Relaxed structures from a DFT study of these cases:
- a 2-atom Ta cluster on Ti(0001)
- a single Ta adatom on Ti(0001)
- a 3-atom Ta cluster on Ti(0001)
- a 4-atom Ta cluster on Ti(0001)
- a 5-atom Ta cluster on Ti(0001)
- a 6-atom Ta cluster on Ti(0001)

They can include metastable forms and reference structures, such as a clean host or a free molecule. Learned potentials proposed many of the starting structures, and made any amorphous part.

A slab (TaTi64, net moment 14.3 μB), relaxed in PBEsol with the first 32 atoms held:
65
Lattice="11.6044 0 0 5.8022 10.0497 0 0 0 25.1666" pbc="T T F"
Ti 0 0 1.982
Ti 2.901 0 1.982
Ti 5.802 0 1.982
Ti 8.703 0 1.982
Ti 1.45 2.512 1.982
Ti 4.352 2.512 1.982
Ti 7.253 2.512 1.982
Ti 10.154 2.512 1.982
Ti 2.901 5.025 1.982
Ti 5.802 5.025 1.982
Ti 8.703 5.025 1.982
Ti 11.604 5.025 1.982
Ti 4.352 7.537 1.982
Ti 7.253 7.537 1.982
Ti 10.154 7.537 1.982
Ti 13.055 7.537 1.982
Ti 2.901 1.675 4.273
Ti 5.802 1.675 4.273
Ti 8.703 1.675 4.273
Ti 11.604 1.675 4.273
Ti 4.352 4.187 4.273
Ti 7.253 4.187 4.273
Ti 10.154 4.187 4.273
Ti 13.055 4.187 4.273
Ti 5.802 6.7 4.273
Ti 8.703 6.7 4.273
Ti 11.604 6.7 4.273
Ti 14.506 6.7 4.273
Ti 7.253 9.212 4.273
Ti 10.154 9.212 4.273
Ti 13.055 9.212 4.273
Ti 15.956 9.212 4.273
Ti 10.168 2.416 6.511
Ti 11.692 5.059 6.508
Ti 1.484 2.491 6.621
Ti 5.763 4.934 6.644
Ti 8.527 5.126 6.566
Ti 7.317 7.618 6.649
Ti 2.889 0.031 6.671
Ti 8.701 0.069 6.71
Ti 4.317 2.516 6.676
Ti 7.371 2.549 6.719
Ti 2.968 5.046 6.682
Ti 10.18 7.415 6.718
Ti 12.997 7.501 6.71
Ti 15.869 7.596 6.661
Ti 5.82 9.991 6.683
Ti 11.615 10.039 6.672
Ti 10.037 4.25 8.408
Ti 5.795 6.703 8.687
Ti 5.836 1.696 8.775
Ti 11.586 1.786 8.784
Ti 12.963 4.153 8.769
Ti 10.146 9.166 8.777
Ti 13.088 9.194 8.803
Ti 2.902 1.671 8.863
Ti 4.378 4.157 8.878
Ti 7.21 4.215 8.903
Ti 8.659 6.713 8.908
Ti 14.495 6.72 8.865
Ti 7.292 9.211 8.871
Ti 15.935 9.229 8.861
Ti 8.887 1.828 8.971
Ti 11.569 6.463 8.963
Ta 10.97 3.755 10.519

A slab (TaTi64, net moment 14.7 μB), relaxed in PBEsol with the first 32 atoms held:
65
Lattice="11.6044 0 0 5.8022 10.0497 0 0 0 25.1666" pbc="T T F"
Ti 0 0 1.982
Ti 2.901 0 1.982
Ti 5.802 0 1.982
Ti 8.703 0 1.982
Ti 1.45 2.512 1.982
Ti 4.352 2.512 1.982
Ti 7.253 2.512 1.982
Ti 10.154 2.512 1.982
Ti 2.901 5.025 1.982
Ti 5.802 5.025 1.982
Ti 8.703 5.025 1.982
Ti 11.604 5.025 1.982
Ti 4.352 7.537 1.982
Ti 7.253 7.537 1.982
Ti 10.154 7.537 1.982
Ti 13.055 7.537 1.982
Ti 2.901 1.675 4.273
Ti 5.802 1.675 4.273
Ti 8.703 1.675 4.273
Ti 11.604 1.675 4.273
Ti 4.352 4.187 4.273
Ti 7.253 4.187 4.273
Ti 10.154 4.187 4.273
Ti 13.055 4.187 4.273
Ti 5.802 6.7 4.273
Ti 8.703 6.7 4.273
Ti 11.604 6.7 4.273
Ti 14.506 6.7 4.273
Ti 7.253 9.212 4.273
Ti 10.154 9.212 4.273
Ti 13.055 9.212 4.273
Ti 15.956 9.212 4.273
Ti 5.719 0.059 6.51
Ti 8.783 0.062 6.507
Ti 7.253 2.54 6.623
Ti 2.995 5.028 6.648
Ti 11.512 5.026 6.644
Ti 13.056 7.331 6.569
Ti 1.458 2.42 6.659
Ti 4.327 2.556 6.683
Ti 10.191 2.563 6.681
Ti 5.814 5.003 6.676
Ti 8.703 5.004 6.681
Ti 7.249 7.546 6.663
Ti 10.243 7.621 6.722
Ti 15.859 7.611 6.72
Ti 8.755 10.008 6.711
Ti 17.353 10.008 6.713
Ti 13.047 9.082 8.399
Ti 13.053 4.183 8.7
Ti 5.895 1.596 8.796
Ti 8.629 1.605 8.784
Ti 11.61 1.657 8.849
Ti 5.771 6.729 8.78
Ti 8.727 6.734 8.78
Ti 7.261 9.236 8.809
Ti 2.911 1.655 8.851
Ti 4.367 4.219 8.872
Ti 7.254 4.193 8.851
Ti 10.148 4.223 8.881
Ti 11.606 6.646 8.892
Ti 14.488 6.649 8.901
Ti 10.375 9.298 8.971
Ti 15.733 9.292 8.956
Ta 7.292 0.061 10.522

A slab (TaTi64, net moment 3.3 μB), relaxed in r2SCAN+rVV10 with the first 32 atoms held:
65
Lattice="11.712 0 0 5.856 10.1429 0 0 0 25.4" pbc="T T F"
Ti 0 0 2
Ti 2.928 0 2
Ti 5.856 0 2
Ti 8.784 0 2
Ti 1.464 2.535 2
Ti 4.392 2.535 2
Ti 7.32 2.535 2
Ti 10.248 2.535 2
Ti 2.928 5.072 2
Ti 5.856 5.072 2
Ti 8.784 5.072 2
Ti 11.712 5.072 2
Ti 4.392 7.607 2
Ti 7.32 7.607 2
Ti 10.248 7.607 2
Ti 13.176 7.607 2
Ti 2.928 1.691 4.313
Ti 5.856 1.691 4.313
Ti 8.784 1.691 4.313
Ti 11.712 1.691 4.313
Ti 4.392 4.226 4.313
Ti 7.32 4.226 4.313
Ti 10.248 4.226 4.313
Ti 13.176 4.226 4.313
Ti 5.856 6.762 4.313
Ti 8.784 6.762 4.313
Ti 11.712 6.762 4.313
Ti 14.64 6.762 4.313
Ti 7.32 9.297 4.313
Ti 10.248 9.297 4.313
Ti 13.176 9.297 4.313
Ti 16.104 9.297 4.313
Ti 5.778 0.004 6.588
Ti 8.861 0.07 6.682
Ti 7.38 2.528 6.736
Ti 4.341 2.575 6.745
Ti 13.176 7.489 6.708
Ti 1.457 2.515 6.789
Ti 10.24 2.541 6.806
Ti 5.854 5.028 6.798
Ti 2.97 5.088 6.803
Ti 8.776 5.096 6.8
Ti 11.676 5.075 6.793
Ti 7.321 7.61 6.771
Ti 16.044 7.638 6.799
Ti 10.283 7.654 6.826
Ti 5.878 10.111 6.812
Ti 8.815 10.13 6.822
Ti 13.178 9.309 8.646
Ti 5.879 1.674 8.806
Ti 13.173 4.235 8.939
Ti 5.843 6.77 8.937
Ti 2.944 1.675 9.026
Ti 11.691 1.672 8.99
Ti 4.395 4.212 9.027
Ti 7.315 4.161 9.024
Ti 10.219 4.219 9.001
Ti 8.798 6.804 8.986
Ti 11.716 6.79 9.042
Ti 14.619 6.782 9.046
Ti 7.359 9.286 9.003
Ti 16.021 9.324 9.036
Ti 8.721 1.638 9.084
Ti 10.415 9.387 9.064
Ta 6.806 0.323 10.749

A slab (TaTi64, net moment 7.5 μB), relaxed in RPBE with the first 32 atoms held:
65
Lattice="11.8676 0 0 5.9338 10.2777 0 0 0 25.7376" pbc="T T F"
Ti 0 0 2.027
Ti 2.967 0 2.027
Ti 5.934 0 2.027
Ti 8.9 0 2.027
Ti 1.483 2.569 2.027
Ti 4.451 2.569 2.027
Ti 7.418 2.569 2.027
Ti 10.384 2.569 2.027
Ti 2.967 5.139 2.027
Ti 5.934 5.139 2.027
Ti 8.9 5.139 2.027
Ti 11.867 5.139 2.027
Ti 4.451 7.708 2.027
Ti 7.418 7.708 2.027
Ti 10.384 7.708 2.027
Ti 13.351 7.708 2.027
Ti 2.967 1.713 4.37
Ti 5.934 1.713 4.37
Ti 8.9 1.713 4.37
Ti 11.867 1.713 4.37
Ti 4.451 4.282 4.37
Ti 7.418 4.282 4.37
Ti 10.384 4.282 4.37
Ti 13.351 4.282 4.37
Ti 5.934 6.852 4.37
Ti 8.9 6.852 4.37
Ti 11.867 6.852 4.37
Ti 14.835 6.852 4.37
Ti 7.418 9.421 4.37
Ti 10.384 9.421 4.37
Ti 13.351 9.421 4.37
Ti 16.318 9.421 4.37
Ti 5.854 0.045 6.679
Ti 8.982 0.043 6.68
Ti 13.351 7.549 6.74
Ti 1.483 2.513 6.846
Ti 4.423 2.597 6.829
Ti 7.415 2.584 6.772
Ti 10.41 2.598 6.831
Ti 3.017 5.144 6.836
Ti 11.817 5.143 6.839
Ti 7.419 7.709 6.815
Ti 5.93 5.125 6.857
Ti 8.904 5.124 6.855
Ti 10.45 7.772 6.874
Ti 16.252 7.773 6.876
Ti 17.768 10.249 6.88
Ti 8.933 10.251 6.881
Ti 13.351 9.37 8.669
Ti 6.001 1.657 8.994
Ti 8.83 1.658 8.994
Ti 13.351 4.275 8.989
Ti 5.924 6.889 9.017
Ti 8.911 6.887 9.017
Ti 7.417 9.407 9.039
Ti 2.98 1.703 9.071
Ti 11.854 1.702 9.071
Ti 7.417 4.235 9.073
Ti 4.457 4.287 9.071
Ti 10.376 4.287 9.073
Ti 11.88 6.845 9.09
Ti 14.82 6.844 9.089
Ti 10.577 9.503 9.156
Ti 16.124 9.503 9.157
Ta 7.414 0.21 10.829

A slab (Ta2Ti64, net moment 12.1 μB), relaxed in PBEsol with the first 32 atoms held:
66
Lattice="11.6044 0 0 5.8022 10.0497 0 0 0 25.1666" pbc="T T F"
Ti 0 0 1.982
Ti 2.901 0 1.982
Ti 5.802 0 1.982
Ti 8.703 0 1.982
Ti 1.45 2.512 1.982
Ti 4.352 2.512 1.982
Ti 7.253 2.512 1.982
Ti 10.154 2.512 1.982
Ti 2.901 5.025 1.982
Ti 5.802 5.025 1.982
Ti 8.703 5.025 1.982
Ti 11.604 5.025 1.982
Ti 4.352 7.537 1.982
Ti 7.253 7.537 1.982
Ti 10.154 7.537 1.982
Ti 13.055 7.537 1.982
Ti 2.901 1.675 4.273
Ti 5.802 1.675 4.273
Ti 8.703 1.675 4.273
Ti 11.604 1.675 4.273
Ti 4.352 4.187 4.273
Ti 7.253 4.187 4.273
Ti 10.154 4.187 4.273
Ti 13.055 4.187 4.273
Ti 5.802 6.7 4.273
Ti 8.703 6.7 4.273
Ti 11.604 6.7 4.273
Ti 14.506 6.7 4.273
Ti 7.253 9.212 4.273
Ti 10.154 9.212 4.273
Ti 13.055 9.212 4.273
Ti 15.956 9.212 4.273
Ti 7.118 2.56 6.484
Ti 10.328 2.612 6.453
Ti 14.48 9.91 6.484
Ti 5.806 0.002 6.603
Ti 4.279 2.514 6.626
Ti 13.02 7.472 6.625
Ti 7.283 7.555 6.626
Ti 2.851 0.049 6.743
Ti 11.478 0.033 6.699
Ti 1.525 2.52 6.656
Ti 8.67 4.898 6.697
Ti 3.066 5.12 6.678
Ti 11.648 5.085 6.655
Ti 10.172 7.469 6.745
Ti 5.919 4.972 6.764
Ti 15.966 7.664 6.764
Ti 8.748 1.701 8.31
Ti 5.811 1.666 8.745
Ti 13.052 9.221 8.743
Ti 11.681 1.745 8.787
Ti 10.253 4.218 8.786
Ti 13.194 4.268 8.792
Ti 8.58 6.598 8.813
Ti 5.81 6.705 8.76
Ti 7.106 9.156 8.813
Ti 10.161 9.217 8.819
Ti 2.941 1.712 8.928
Ti 4.416 4.163 8.864
Ti 11.657 6.715 8.929
Ti 14.516 6.768 8.866
Ti 7.508 3.826 9.235
Ti 15.772 9.615 9.239
Ta 7.645 1.055 10.551
Ta 9.823 2.322 10.593

A slab (Ta2Ti64, net moment 12.5 μB), relaxed in PBEsol with the first 32 atoms held:
66
Lattice="11.6044 0 0 5.8022 10.0497 0 0 0 25.1666" pbc="T T F"
Ti 0 0 1.982
Ti 2.901 0 1.982
Ti 5.802 0 1.982
Ti 8.703 0 1.982
Ti 1.45 2.512 1.982
Ti 4.352 2.512 1.982
Ti 7.253 2.512 1.982
Ti 10.154 2.512 1.982
Ti 2.901 5.025 1.982
Ti 5.802 5.025 1.982
Ti 8.703 5.025 1.982
Ti 11.604 5.025 1.982
Ti 4.352 7.537 1.982
Ti 7.253 7.537 1.982
Ti 10.154 7.537 1.982
Ti 13.055 7.537 1.982
Ti 2.901 1.675 4.273
Ti 5.802 1.675 4.273
Ti 8.703 1.675 4.273
Ti 11.604 1.675 4.273
Ti 4.352 4.187 4.273
Ti 7.253 4.187 4.273
Ti 10.154 4.187 4.273
Ti 13.055 4.187 4.273
Ti 5.802 6.7 4.273
Ti 8.703 6.7 4.273
Ti 11.604 6.7 4.273
Ti 14.506 6.7 4.273
Ti 7.253 9.212 4.273
Ti 10.154 9.212 4.273
Ti 13.055 9.212 4.273
Ti 15.956 9.212 4.273
Ti 8.764 0.067 6.548
Ti 15.894 7.57 6.509
Ti 5.657 0.084 6.641
Ti 13.003 2.543 6.635
Ti 5.785 4.938 6.631
Ti 13.034 7.448 6.552
Ti 7.315 7.599 6.63
Ti 7.308 2.435 6.699
Ti 10.117 2.478 6.717
Ti 4.36 2.58 6.67
Ti 2.963 4.989 6.67
Ti 8.663 5.049 6.7
Ti 11.612 5.074 6.715
Ti 10.254 7.535 6.701
Ti 5.869 10.02 6.667
Ti 8.654 10.006 6.672
Ti 5.755 6.73 8.61
Ti 13.056 9.209 8.565
Ti 2.905 1.671 8.744
Ti 11.623 1.681 8.831
Ti 7.231 4.146 8.831
Ti 10.15 4.189 8.811
Ti 13.059 4.169 8.826
Ti 8.726 6.744 8.827
Ti 14.5 6.746 8.835
Ti 15.91 9.198 8.822
Ti 5.781 1.74 8.861
Ti 10.089 9.201 8.867
Ti 8.686 1.539 8.952
Ti 4.37 4.235 8.953
Ti 11.715 6.777 8.951
Ti 7.218 9.174 8.953
Ta 4.66 7.376 10.779
Ta 14.117 8.61 10.753

A slab (Ta2Ti64, net moment 6.7 μB), relaxed in r2SCAN+rVV10 with the first 32 atoms held:
66
Lattice="11.712 0 0 5.856 10.1429 0 0 0 25.4" pbc="T T F"
Ti 0 0 2
Ti 2.928 0 2
Ti 5.856 0 2
Ti 8.784 0 2
Ti 1.464 2.535 2
Ti 4.392 2.535 2
Ti 7.32 2.535 2
Ti 10.248 2.535 2
Ti 2.928 5.072 2
Ti 5.856 5.072 2
Ti 8.784 5.072 2
Ti 11.712 5.072 2
Ti 4.392 7.607 2
Ti 7.32 7.607 2
Ti 10.248 7.607 2
Ti 13.176 7.607 2
Ti 2.928 1.691 4.313
Ti 5.856 1.691 4.313
Ti 8.784 1.691 4.313
Ti 11.712 1.691 4.313
Ti 4.392 4.226 4.313
Ti 7.32 4.226 4.313
Ti 10.248 4.226 4.313
Ti 13.176 4.226 4.313
Ti 5.856 6.762 4.313
Ti 8.784 6.762 4.313
Ti 11.712 6.762 4.313
Ti 14.64 6.762 4.313
Ti 7.32 9.297 4.313
Ti 10.248 9.297 4.313
Ti 13.176 9.297 4.313
Ti 16.104 9.297 4.313
Ti 10.378 2.612 6.541
Ti 7.202 2.594 6.603
Ti 14.632 10.013 6.602
Ti 5.879 0.014 6.705
Ti 2.875 0.038 6.804
Ti 11.61 0.004 6.827
Ti 4.35 2.514 6.755
Ti 1.514 2.563 6.768
Ti 8.736 4.981 6.828
Ti 3.001 5.114 6.813
Ti 11.76 5.101 6.769
Ti 10.256 7.543 6.804
Ti 7.364 7.633 6.767
Ti 13.137 7.581 6.754
Ti 5.936 5.056 6.858
Ti 16.131 7.685 6.859
Ti 8.829 1.717 8.469
Ti 5.897 1.672 8.923
Ti 11.754 1.769 8.911
Ti 10.338 4.224 8.913
Ti 10.246 9.296 8.938
Ti 13.181 9.341 8.92
Ti 2.945 1.699 9.029
Ti 4.467 4.196 9.003
Ti 13.251 4.269 8.999
Ti 8.756 6.697 8.995
Ti 5.91 6.793 8.985
Ti 11.728 6.772 9.029
Ti 14.651 6.842 9.003
Ti 7.247 9.306 8.996
Ti 7.52 3.914 9.293
Ti 15.935 9.628 9.295
Ta 7.762 1.094 10.743
Ta 9.918 2.341 10.77

A slab (Ta2Ti64, net moment 8.8 μB), relaxed in RPBE with the first 32 atoms held:
66
Lattice="11.8676 0 0 5.9338 10.2777 0 0 0 25.7376" pbc="T T F"
Ti 0 0 2.027
Ti 2.967 0 2.027
Ti 5.934 0 2.027
Ti 8.9 0 2.027
Ti 1.483 2.569 2.027
Ti 4.451 2.569 2.027
Ti 7.418 2.569 2.027
Ti 10.384 2.569 2.027
Ti 2.967 5.139 2.027
Ti 5.934 5.139 2.027
Ti 8.9 5.139 2.027
Ti 11.867 5.139 2.027
Ti 4.451 7.708 2.027
Ti 7.418 7.708 2.027
Ti 10.384 7.708 2.027
Ti 13.351 7.708 2.027
Ti 2.967 1.713 4.37
Ti 5.934 1.713 4.37
Ti 8.9 1.713 4.37
Ti 11.867 1.713 4.37
Ti 4.451 4.282 4.37
Ti 7.418 4.282 4.37
Ti 10.384 4.282 4.37
Ti 13.351 4.282 4.37
Ti 5.934 6.852 4.37
Ti 8.9 6.852 4.37
Ti 11.867 6.852 4.37
Ti 14.835 6.852 4.37
Ti 7.418 9.421 4.37
Ti 10.384 9.421 4.37
Ti 13.351 9.421 4.37
Ti 16.318 9.421 4.37
Ti 10.527 2.653 6.614
Ti 7.298 2.635 6.654
Ti 14.831 10.145 6.656
Ti 5.952 0.011 6.751
Ti 1.533 2.579 6.825
Ti 4.391 2.565 6.793
Ti 11.9 5.177 6.825
Ti 7.447 7.727 6.818
Ti 13.318 7.659 6.793
Ti 2.926 0.04 6.875
Ti 11.757 0.011 6.869
Ti 8.856 5.035 6.871
Ti 6.019 5.108 6.936
Ti 3.061 5.194 6.859
Ti 10.398 7.655 6.873
Ti 16.332 7.798 6.936
Ti 8.926 1.734 8.566
Ti 5.957 1.7 8.955
Ti 11.894 1.781 9.001
Ti 10.459 4.273 9.003
Ti 13.439 4.334 9.043
Ti 8.849 6.786 9.041
Ti 5.978 6.877 9.04
Ti 7.33 9.412 9.043
Ti 10.402 9.432 9.022
Ti 13.35 9.447 8.953
Ti 2.985 1.729 9.103
Ti 4.498 4.247 9.073
Ti 11.889 6.861 9.101
Ti 14.827 6.912 9.073
Ti 7.624 3.939 9.401
Ti 16.119 9.782 9.407
Ta 7.808 1.075 10.831
Ta 10.018 2.353 10.879

A slab (Ta3Ti64, net moment 13.4 μB), relaxed in PBEsol with the first 32 atoms held:
67
Lattice="11.6044 0 0 5.8022 10.0497 0 0 0 25.1666" pbc="T T F"
Ti 0 0 1.982
Ti 2.901 0 1.982
Ti 5.802 0 1.982
Ti 8.703 0 1.982
Ti 1.45 2.512 1.982
Ti 4.352 2.512 1.982
Ti 7.253 2.512 1.982
Ti 10.154 2.512 1.982
Ti 2.901 5.025 1.982
Ti 5.802 5.025 1.982
Ti 8.703 5.025 1.982
Ti 11.604 5.025 1.982
Ti 4.352 7.537 1.982
Ti 7.253 7.537 1.982
Ti 10.154 7.537 1.982
Ti 13.055 7.537 1.982
Ti 2.901 1.675 4.273
Ti 5.802 1.675 4.273
Ti 8.703 1.675 4.273
Ti 11.604 1.675 4.273
Ti 4.352 4.187 4.273
Ti 7.253 4.187 4.273
Ti 10.154 4.187 4.273
Ti 13.055 4.187 4.273
Ti 5.802 6.7 4.273
Ti 8.703 6.7 4.273
Ti 11.604 6.7 4.273
Ti 14.506 6.7 4.273
Ti 7.253 9.212 4.273
Ti 10.154 9.212 4.273
Ti 13.055 9.212 4.273
Ti 15.956 9.212 4.273
Ti 2.997 4.965 6.491
Ti 12.957 7.486 6.491
Ti 15.962 7.651 6.491
Ti 8.824 0.005 6.643
Ti 5.706 0.095 6.614
Ti 1.42 2.384 6.614
Ti 5.747 4.922 6.643
Ti 11.544 5.127 6.643
Ti 7.383 7.577 6.615
Ti 2.902 0.001 6.66
Ti 7.286 2.452 6.734
Ti 10.192 2.571 6.735
Ti 8.636 5.03 6.734
Ti 10.23 7.541 6.749
Ti 5.77 9.984 6.749
Ti 4.313 2.578 6.751
Ti 14.507 6.701 8.541
Ti 13.054 4.176 8.572
Ti 5.818 6.705 8.571
Ti 13.047 9.225 8.57
Ti 8.743 1.599 8.894
Ti 11.584 1.643 8.877
Ti 2.883 1.659 8.866
Ti 5.788 1.713 8.879
Ti 7.171 4.194 8.891
Ti 10.202 4.26 8.892
Ti 8.746 6.698 8.878
Ti 7.28 9.205 8.868
Ti 10.15 9.24 8.865
Ti 4.239 4.361 9.095
Ti 11.812 6.717 9.095
Ti 15.868 9.03 9.094
Ta 13.712 5.381 10.759
Ta 4.447 6.678 10.759
Ta 13.759 8.055 10.758

A slab (Ta3Ti64, net moment 8.5 μB), relaxed in r2SCAN+rVV10 with the first 32 atoms held:
67
Lattice="11.712 0 0 5.856 10.1429 0 0 0 25.4" pbc="T T F"
Ti 0 0 2
Ti 2.928 0 2
Ti 5.856 0 2
Ti 8.784 0 2
Ti 1.464 2.535 2
Ti 4.392 2.535 2
Ti 7.32 2.535 2
Ti 10.248 2.535 2
Ti 2.928 5.072 2
Ti 5.856 5.072 2
Ti 8.784 5.072 2
Ti 11.712 5.072 2
Ti 4.392 7.607 2
Ti 7.32 7.607 2
Ti 10.248 7.607 2
Ti 13.176 7.607 2
Ti 2.928 1.691 4.313
Ti 5.856 1.691 4.313
Ti 8.784 1.691 4.313
Ti 11.712 1.691 4.313
Ti 4.392 4.226 4.313
Ti 7.32 4.226 4.313
Ti 10.248 4.226 4.313
Ti 13.176 4.226 4.313
Ti 5.856 6.762 4.313
Ti 8.784 6.762 4.313
Ti 11.712 6.762 4.313
Ti 14.64 6.762 4.313
Ti 7.32 9.297 4.313
Ti 10.248 9.297 4.313
Ti 13.176 9.297 4.313
Ti 16.104 9.297 4.313
Ti 3.021 5.023 6.589
Ti 13.087 7.551 6.589
Ti 16.099 7.712 6.589
Ti 5.783 0.091 6.728
Ti 1.421 2.426 6.728
Ti 5.805 4.986 6.737
Ti 11.664 5.158 6.738
Ti 7.436 7.625 6.728
Ti 14.74 10.141 6.738
Ti 2.928 0 6.842
Ti 7.34 2.5 6.82
Ti 4.349 2.597 6.848
Ti 10.268 2.572 6.82
Ti 8.743 5.071 6.819
Ti 10.323 7.613 6.848
Ti 5.825 10.074 6.848
Ti 13.207 4.243 8.697
Ti 5.825 6.779 8.697
Ti 14.64 6.761 8.667
Ti 13.176 9.262 8.697
Ti 8.783 1.617 9.029
Ti 11.671 1.639 9.021
Ti 2.9 1.732 9.04
Ti 5.832 1.751 9.022
Ti 7.257 4.264 9.029
Ti 10.312 4.261 9.029
Ti 8.848 6.751 9.022
Ti 7.298 9.252 9.041
Ti 10.298 9.301 9.04
Ti 4.266 4.412 9.249
Ti 16.005 9.095 9.25
Ti 11.936 6.777 9.25
Ta 13.851 5.426 10.914
Ta 4.48 6.746 10.914
Ta 13.878 8.113 10.914

A slab (Ta3Ti64, net moment 9.5 μB), relaxed in RPBE with the first 32 atoms held:
67
Lattice="11.8676 0 0 5.9338 10.2777 0 0 0 25.7376" pbc="T T F"
Ti 0 0 2.027
Ti 2.967 0 2.027
Ti 5.934 0 2.027
Ti 8.9 0 2.027
Ti 1.483 2.569 2.027
Ti 4.451 2.569 2.027
Ti 7.418 2.569 2.027
Ti 10.384 2.569 2.027
Ti 2.967 5.139 2.027
Ti 5.934 5.139 2.027
Ti 8.9 5.139 2.027
Ti 11.867 5.139 2.027
Ti 4.451 7.708 2.027
Ti 7.418 7.708 2.027
Ti 10.384 7.708 2.027
Ti 13.351 7.708 2.027
Ti 2.967 1.713 4.37
Ti 5.934 1.713 4.37
Ti 8.9 1.713 4.37
Ti 11.867 1.713 4.37
Ti 4.451 4.282 4.37
Ti 7.418 4.282 4.37
Ti 10.384 4.282 4.37
Ti 13.351 4.282 4.37
Ti 5.934 6.852 4.37
Ti 8.9 6.852 4.37
Ti 11.867 6.852 4.37
Ti 14.835 6.852 4.37
Ti 7.418 9.421 4.37
Ti 10.384 9.421 4.37
Ti 13.351 9.421 4.37
Ti 16.318 9.421 4.37
Ti 3.06 5.087 6.658
Ti 13.259 7.653 6.658
Ti 16.316 7.815 6.658
Ti 5.838 0.09 6.787
Ti 1.453 2.443 6.787
Ti 5.879 5.047 6.803
Ti 11.815 5.233 6.803
Ti 7.542 7.746 6.787
Ti 14.942 10.276 6.803
Ti 2.966 0 6.856
Ti 7.44 2.523 6.883
Ti 4.407 2.634 6.917
Ti 10.411 2.612 6.882
Ti 8.849 5.142 6.883
Ti 10.462 7.714 6.918
Ti 5.9 10.207 6.918
Ti 13.37 4.279 8.789
Ti 5.926 6.87 8.788
Ti 14.834 6.851 8.777
Ti 13.338 9.406 8.788
Ti 8.912 1.645 9.091
Ti 2.941 1.713 9.091
Ti 11.829 1.672 9.083
Ti 5.916 1.765 9.084
Ti 7.352 4.305 9.091
Ti 10.436 4.326 9.091
Ti 8.954 6.839 9.084
Ti 7.431 9.398 9.092
Ti 10.396 9.443 9.092
Ti 4.332 4.472 9.324
Ti 12.091 6.859 9.324
Ti 16.212 9.223 9.323
Ta 14.038 5.505 11.036
Ta 4.531 6.836 11.036
Ta 14.065 8.217 11.037

A slab (Ta4Ti64, net moment 13.1 μB), relaxed in PBEsol with the first 32 atoms held:
68
Lattice="11.6044 0 0 5.8022 10.0497 0 0 0 25.1666" pbc="T T F"
Ti 0 0 1.982
Ti 2.901 0 1.982
Ti 5.802 0 1.982
Ti 8.703 0 1.982
Ti 1.45 2.512 1.982
Ti 4.352 2.512 1.982
Ti 7.253 2.512 1.982
Ti 10.154 2.512 1.982
Ti 2.901 5.025 1.982
Ti 5.802 5.025 1.982
Ti 8.703 5.025 1.982
Ti 11.604 5.025 1.982
Ti 4.352 7.537 1.982
Ti 7.253 7.537 1.982
Ti 10.154 7.537 1.982
Ti 13.055 7.537 1.982
Ti 2.901 1.675 4.273
Ti 5.802 1.675 4.273
Ti 8.703 1.675 4.273
Ti 11.604 1.675 4.273
Ti 4.352 4.187 4.273
Ti 7.253 4.187 4.273
Ti 10.154 4.187 4.273
Ti 13.055 4.187 4.273
Ti 5.802 6.7 4.273
Ti 8.703 6.7 4.273
Ti 11.604 6.7 4.273
Ti 14.506 6.7 4.273
Ti 7.253 9.212 4.273
Ti 10.154 9.212 4.273
Ti 13.055 9.212 4.273
Ti 15.956 9.212 4.273
Ti 0.045 0.026 6.496
Ti 8.611 0.063 6.546
Ti 1.45 2.461 6.496
Ti 3.065 5.07 6.54
Ti 11.504 5.075 6.544
Ti 4.395 7.372 6.541
Ti 10.134 2.525 6.552
Ti 2.86 0.025 6.739
Ti 4.286 2.517 6.715
Ti 7.298 2.515 6.711
Ti 5.949 4.942 6.72
Ti 8.725 4.988 6.71
Ti 7.215 7.593 6.717
Ti 10.165 7.601 6.734
Ti 11.557 10.008 6.734
Ti 13.168 7.473 6.79
Ti 13.149 4.311 8.409
Ti 15.896 9.069 8.411
Ti 11.649 1.649 8.794
Ti 5.819 1.685 8.829
Ti 8.704 6.68 8.83
Ti 8.912 1.588 8.937
Ti 10.334 4.05 8.935
Ti 4.4 4.213 8.868
Ti 5.804 6.645 8.871
Ti 11.613 6.618 8.873
Ti 13.13 9.246 8.874
Ti 2.764 1.753 9.007
Ti 7.383 4.113 8.973
Ti 14.588 6.652 8.971
Ti 7.117 9.292 9.008
Ti 10.041 9.278 8.961
Ta 12.691 3.544 10.672
Ta 16.331 9.851 10.673
Ta 1.223 0.969 11.164
Ta 10.41 2.366 11.151
